Relaxed surfaces of LiPdAg3 (I4mm)

Miller indices refer to the conventional cell with roughly a = 2.9 Å, c = 19.2 Å. A slab's termination, or an adsorbate's site, needn't be the most stable one. Unless it was free, the lattice is the bulk crystal's, which may come from another functional.

A (001) slab (6 Ag, 2 Li and 2 Pd atoms), relaxed in r2SCAN+rVV10 with the first 4 atoms held:
10
Lattice="2.926 0 0 0 2.926 0 0 0 30.6747" pbc="T T F"
Ag 1.463 1.463 12.49
Ag 0 0 14.489
Li 1.463 1.463 16.186
Pd 0 0 17.603
Li 0 0 7.117
Pd 1.463 1.463 8.613
Ag 0 0 10.505
Ag 1.463 1.463 19.501
Ag 0 0 21.492
Ag 1.463 1.463 23.452
